Relaxed crystal structures

Ba2CuSbTe (P63/mmc), relaxed in r2SCAN:
{"group": "P6_3/mmc", "cell": {"a": 4.719, "c": 17.99}, "sites": [["Te", "2a", 0, 0, 0], ["Ba", "4f", "1/3", "2/3", 0.1191], ["Cu", "2b", 0, 0, 0.25], ["Sb", "2d", "2/3", "1/3", 0.25]]}

Ba2LaCuTe4 (I-42d), relaxed in PBE:
{"group": "I-42d", "cell": {"a": 10.557, "c": 9.589}, "sites": [["Cu", "4a", 0, 0, 0], ["La", "4b", 0, 0, 0.5], ["Ba", "8d", 0.1475, 0.25, 0.125], ["Te", "16e", 0.8299, 0.0621, 0.2073]]}

Ba5Cu2Sb2Te3 (R-3m), relaxed in r2SCAN:
{"group": "R-3m", "cell": {"a": 4.756, "c": 66.434}, "sites": [["Te", "3a", 0, 0, 0], ["Ba", "3b", 0, 0, 0.5], ["Ba", "6c", 0, 0, 0.6987], ["Ba", "6c", 0, 0, 0.7692], ["Cu", "6c", 0, 0, 0.0673], ["Sb", "6c", 0, 0, 0.4006], ["Te", "6c", 0, 0, 0.1346]]}
